Relaxed structures: amorphous Sn63Si27Zn10 oxide

A learned potential made each cell by melting and quenching, and DFT then relaxed it at 0 K.

A cell of the glass, with its volume free (O67Si10Sn22Zn3), relaxed in r2SCAN+rVV10:
102
Lattice="11.2084 0 0 0 11.2084 0 0 0 11.2084" pbc="T T T"
O 4.164 6.754 0.422
O 7.367 7.065 0.367
Sn 0.304 4.489 0.684
Sn 2.024 7.094 0.799
O 9.654 3.865 1.096
O 9.803 9.658 1.131
O 2.848 10.989 1.091
O 1.904 5.258 1.508
O 0.542 8.11 1.533
Sn 5.748 6.518 1.624
Zn 8.316 8.34 1.621
O 9.785 1.288 1.719
O 6.278 4.654 1.864
O 3.068 8.587 2.197
O 5.194 10.19 2.17
Si 3.617 10.133 2.289
Sn 1.981 1.408 2.411
O 3.813 2.149 2.362
O 0.767 3.097 2.503
O 7.924 10.086 2.596
O 6.754 7.702 2.805
Sn 9.771 2.861 2.943
O 9.757 7.009 2.888
Sn 9.787 10.752 2.88
Si 11.187 7.886 3.03
O 7.82 2.805 3.146
O 0.601 0.217 3.175
Si 6.967 4.144 3.224
O 4.378 6.373 3.333
Sn 6.367 9.493 3.613
O 3.085 10.926 3.587
O 10.458 4.738 3.83
O 7.894 5.327 3.842
O 1.128 6.976 3.78
O 10.721 9.213 3.793
Sn 2.993 7.725 4.04
Si 9.36 5.959 4.101
Sn 4.152 2.479 4.277
O 5.747 3.865 4.335
O 3.111 4.228 4.427
O 9.131 0.539 4.494
Sn 1.078 3.772 4.545
O 2.137 1.889 4.564
O 10.651 2.474 4.768
O 4.656 8.756 4.759
Sn 4.687 5.45 5.141
Sn 1.651 11.081 5.104
O 1.952 9.06 5.245
O 7.184 9.414 5.353
O 5.045 1.29 5.531
O 9.38 6.699 5.526
Si 10.013 1.206 5.666
O 3.087 6.604 5.808
O 6.115 6.466 6.14
O 0.036 0.271 6.157
O 1.051 4.15 6.437
Sn 5.809 8.593 6.497
O 2.973 0.021 6.625
O 4.339 4.184 6.796
Si 4.485 0.56 6.889
O 9.137 1.816 6.887
O 8.658 4.421 6.925
Sn 2.225 8.11 6.964
Sn 8.232 6.346 7.107
O 5.45 10.475 7.304
Sn 2.45 4.794 7.621
O 7.395 8.161 7.693
Si 8.606 3.062 7.807
O 4.039 8.317 7.789
O 1.383 6.497 7.912
O 0.74 8.978 7.861
O 6.959 2.875 8.125
O 4.644 1.448 8.251
Sn 5.601 4.475 8.416
O 1.017 1.264 8.7
O 3.974 5.701 8.745
O 6.964 5.862 8.782
O 9.417 6.958 8.77
Zn 0.964 10.621 8.875
Zn 4.877 10.19 9.134
O 9.357 3.118 9.229
O 2.023 3.76 9.212
Sn 0.12 7.471 9.231
Si 1.473 2.346 9.734
Sn 4.097 7.405 9.683
Sn 7.57 7.728 9.693
O 2.92 10.453 9.667
Sn 5.996 1.857 9.79
O 5.66 8.565 9.907
O 5.191 3.602 10.109
O 11.072 9.229 10.134
O 2.236 7.847 10.176
O 8.38 9.445 10.186
O 10.099 0.32 10.35
O 4.962 0.362 10.708
Si 3.333 0.311 10.788
O 2.579 1.74 10.83
O 0.318 6.153 10.767
Si 9.783 10.008 10.758
O 7.518 1.568 10.944
O 0.301 2.774 10.851
Sn 9.423 2.081 10.95

A cell of the glass, with its volume free (O65Si9Sn22Zn3), relaxed in r2SCAN+rVV10:
99
Lattice="10.7059 0 0 0 10.7059 0 0 0 10.7059" pbc="T T T"
Zn 4.005 3.259 0.041
Sn 7.422 7.341 0.075
O 9.084 8.677 0.146
O 5.697 8.569 0.34
O 0.521 5.572 0.518
O 3.252 5.075 0.555
Sn 9.699 4.322 0.683
O 7.259 0.824 0.787
O 7.816 3.842 0.87
O 0.139 2.607 1.025
O 0.85 8.866 1.268
Si 9.929 9.199 1.445
O 5.097 2.871 1.534
O 3.841 10.164 1.467
Si 4.89 8.934 1.711
O 9.588 0.001 1.799
Sn 7.169 2.389 1.945
O 1.611 0.721 1.986
O 7.626 7.021 1.974
O 3.855 7.728 2.09
Sn 3.557 5.773 2.478
Si 2.975 0.216 2.621
O 2.96 3.747 2.7
O 1.571 6.502 2.673
Sn 10.617 1.348 2.779
O 9.705 4.844 2.751
O 9.756 8.361 2.822
O 5.429 5.346 2.939
O 5.836 9.325 2.946
Si 4.483 2.803 3.098
Zn 1.969 8.31 3.077
O 8.854 2.294 3.185
O 3.845 1.334 3.294
O 6.122 2.385 3.635
Sn 10.477 6.479 3.593
Sn 6.974 6.372 3.689
O 2.666 9.881 3.857
O 0.575 2.677 4.198
O 7.561 4.636 4.515
O 3.115 5.865 4.545
O 4.252 3.434 4.639
Sn 9.402 3.69 4.613
Sn 2.177 3.964 4.568
O 8.722 7.021 4.625
Si 6.051 9.244 4.569
O 10.376 0.237 4.654
O 0.538 8.034 4.792
Sn 9.368 9.089 4.764
O 7.553 9.741 4.814
O 5.766 7.613 4.906
O 0.324 5.073 5.04
Sn 6.168 3.398 5.431
O 5.123 10.214 5.43
O 2.47 1.51 5.703
Sn 3.241 10.329 5.871
O 8.025 2.694 5.991
Sn 3.989 6.607 6.174
O 3.067 8.372 6.185
Sn 0.491 1.168 6.384
O 5.449 5.1 6.411
O 2.507 4.025 6.541
O 10.345 3.197 6.628
O 9.662 8.851 6.744
O 5.408 2.273 6.825
Sn 0.964 8.11 6.777
O 1.396 10.099 6.819
O 1.894 6.394 7.096
Sn 3.533 2.491 7.366
Sn 0.836 4.701 7.47
O 9.608 0.798 7.659
O 9.995 5.914 7.692
O 3.707 0.502 7.842
Sn 8.656 2.641 7.907
O 1.497 2.097 8.047
O 4.627 6.827 8.049
O 7.698 4.782 8.107
Sn 5.686 5.118 8.453
Si 8.697 6.032 8.613
Sn 9.317 9.558 8.636
O 8.005 7.529 8.684
O 0.263 8.268 8.748
O 4.381 3.665 8.9
O 7.234 2.151 9.147
O 1.75 4.51 9.237
O 7.557 10.206 9.164
O 9.967 3.235 9.384
Si 3.784 0.341 9.464
O 3.293 9.505 9.665
Zn 4.385 7.558 9.824
O 0.277 10.63 9.833
O 5.276 0.596 9.914
Si 6.886 0.768 9.917
Sn 0.792 1.883 9.93
O 2.406 7.123 10.106
Sn 1.477 8.939 10.137
O 2.871 1.517 10.22
O 8.848 5.841 10.237
O 5.901 6.096 10.187
Si 1.914 5.586 10.449

A cell of the glass, with its volume free (O67Si10Sn22Zn3), relaxed in r2SCAN+rVV10:
102
Lattice="10.9635 0 0 0 10.9635 0 0 0 10.9635" pbc="T T T"
O 5.474 9.377 0.108
O 3.025 7.963 0.211
O 3.671 4.484 0.447
O 7.598 1.276 0.454
O 9.638 2.959 0.534
O 7.746 4.868 0.55
O 7.765 7.895 0.47
O 1.309 5.746 0.62
O 5.616 6.722 0.604
Sn 5.627 1.595 0.667
Sn 2.488 2.913 0.685
O 2.215 10.422 0.722
Sn 3.658 6.331 1.17
Sn 4.003 9.581 1.434
O 10.487 0.726 1.62
O 0.949 3.715 1.841
Sn 7.36 6.329 1.761
O 0.314 8.957 1.901
O 5.164 0.196 2.039
O 5.448 3.028 1.966
Sn 8.88 1.814 2.153
O 2.266 1.669 2.277
Si 0.896 5.31 2.255
O 10.465 6.137 2.332
O 4.231 7.827 2.543
Sn 1.132 10.739 2.468
O 2.369 5.997 2.704
O 7.959 3.405 2.851
Si 6.404 3.741 3.047
O 6.219 5.37 3.053
O 2.914 9.984 3.159
O 8.325 7.337 3.256
Sn 10.474 7.853 3.319
O 7.912 0.519 3.49
Sn 1.195 2.694 3.68
Zn 5.774 0.352 3.891
O 10.14 2.51 3.865
O 3.476 3.921 3.934
O 0.809 4.739 4.039
O 1.117 0.691 4.326
Sn 3.472 8.519 4.385
O 10.412 9.688 4.369
O 5.98 3.119 4.488
O 1.434 7.683 4.458
O 5.341 9.359 4.464
Sn 2.535 5.541 4.738
O 4.152 1.395 4.802
Si 4.426 3.031 4.944
Sn 8.911 10.838 5.144
Sn 8.176 6.796 5.227
O 8.245 4.854 5.447
O 3.829 6.862 5.439
O 10.089 7.279 5.355
O 7.895 9.147 5.53
O 1.911 2.71 5.58
Sn 9.398 3.301 5.585
Sn 2.538 0.711 5.858
Si 6.235 9.182 5.854
O 2.407 9.679 5.88
O 6.45 7.329 5.955
Sn 0.521 8.784 6.011
O 6.353 10.948 6.048
O 8.815 1.522 6.19
O 4.227 3.703 6.377
O 1.955 5.287 6.683
O 10.407 10.255 6.951
O 10.576 3.741 7.101
O 5.179 9.009 7.095
Si 5.786 0.668 7.421
O 6.382 2.239 7.417
Sn 1.489 3.354 7.442
O 4.142 0.811 7.484
O 1.519 1.24 7.578
O 1.081 7.733 7.584
Sn 5.255 7.099 7.682
Si 1.992 6.437 7.864
O 5.907 5.295 8.064
Sn 5.049 3.592 8.209
O 3.438 6.791 8.423
Si 9.92 10.359 8.549
O 3.099 3.156 8.698
O 8.899 9.157 8.733
O 6.491 0.146 8.787
O 9.389 0.899 8.99
O 1.232 5.513 9.003
Sn 2.794 0.961 9.149
O 2.831 9.965 9.068
O 8.444 3.55 9.246
O 6.43 7.698 9.168
Sn 7.6 1.773 9.254
O 0.14 10.34 9.7
O 5.875 2.733 9.914
O 1.334 2.097 10.205
O 0.14 7.644 10.223
Zn 9.175 8.063 10.174
O 9.917 5.405 10.308
Si 0.414 6.033 10.303
Sn 1.587 9.084 10.308
Zn 10.598 1.302 10.643
Si 8.911 4.162 10.658
Si 6.232 8.023 10.693
O 3.782 1.477 10.866

A cell of the glass, with its volume free (O66Si9Sn22Zn4), relaxed in r2SCAN+rVV10:
101
Lattice="11.033 0 0 0 11.033 0 0 0 11.033" pbc="T T T"
O 3.799 4.793 0.046
O 2.802 2.36 0.094
Sn 6.91 8.019 0.137
O 8.724 8.969 0.162
O 8.833 2.657 0.252
Si 10.144 1.686 0.519
O 7.246 0.584 0.572
O 5.653 6.587 0.686
O 9.544 5.537 1.14
O 5.125 2.255 1.179
Sn 7.102 2.741 1.198
O 1.612 0.286 1.292
O 0.213 2.676 1.325
Sn 0.36 4.799 1.283
O 1.25 6.721 1.263
Sn 10.202 9.76 1.281
O 5.966 9.214 1.401
Sn 3.554 0.996 1.509
O 10.095 0.682 1.942
O 2.816 8.746 2.154
Sn 6.82 10.904 2.418
Si 8.659 5.709 2.481
O 7.811 7.18 2.48
Si 1.476 7.87 2.488
O 7.689 4.335 2.595
O 0.082 8.691 2.611
O 8.578 9.753 2.678
O 4.732 10.95 2.818
Sn 0.758 1.341 2.946
Sn 4.629 8.853 2.875
O 7.325 1.774 3.048
O 2.726 2.072 3.053
O 0.916 4.319 3.056
Si 7.901 8.502 3.514
O 9.65 5.833 3.734
O 1.723 7.22 3.934
O 4.991 7.268 3.912
O 6.518 9.361 3.869
O 1.441 10.845 4.074
O 3.373 4.964 4.209
O 10.527 1.914 4.312
O 5.486 3.622 4.299
Sn 3.515 2.984 4.644
Sn 7.509 3.286 4.584
Sn 1.405 5.417 4.567
Sn 5.208 5.602 4.828
O 8.657 8.086 4.863
O 7.191 5.35 5.185
O 1.726 3.61 5.566
O 9.292 3.853 5.558
Si 1.185 10.595 5.645
Sn 9.136 5.901 5.67
O 10.776 9.957 5.947
O 4.158 1.732 5.963
O 0.146 5.918 6.032
O 7.171 2.086 6.129
Sn 0.031 2.601 6.05
O 2.313 9.549 6.231
O 7.872 10.605 6.395
O 1.404 1.02 6.451
Sn 9.16 9.117 6.588
O 4.534 5.453 6.677
Si 8.05 1.051 6.966
O 9.623 1.609 7.137
O 8.946 7.187 7.178
O 4.079 7.925 7.425
Si 3.118 9.214 7.585
Sn 3.394 1.405 7.717
O 0.194 3.57 7.929
Zn 0.65 5.537 7.855
Si 3.989 6.358 7.881
O 4.052 10.505 7.909
O 8.372 4.446 8.264
O 2.466 6.128 8.404
O 3.135 3.31 8.542
O 9.262 9.46 8.567
O 7.852 1.185 8.664
Sn 9.324 2.89 8.782
O 2.138 9.036 8.901
O 1.836 0.954 9.06
O 4.963 1.569 9.095
O 11.019 6.826 9.131
O 5.038 6.067 9.156
Zn 9.298 7.541 9.163
Zn 7.048 5.164 9.41
Zn 5.136 10.734 9.628
Sn 1.515 2.995 9.669
O 6.547 9.482 9.709
Sn 8.226 10.583 9.898
O 10.735 2.243 10.01
O 7.792 6.777 9.972
Sn 1.547 7.246 10.179
Sn 4.535 3.093 10.339
Sn 1.904 10.496 10.389
O 1.024 4.768 10.466
O 6.447 3.748 10.573
O 9.985 0.167 10.714
Si 4.44 6.208 10.741
O 3.412 7.449 10.72
O 0.671 9.052 10.979
O 3.791 10.652 11.023
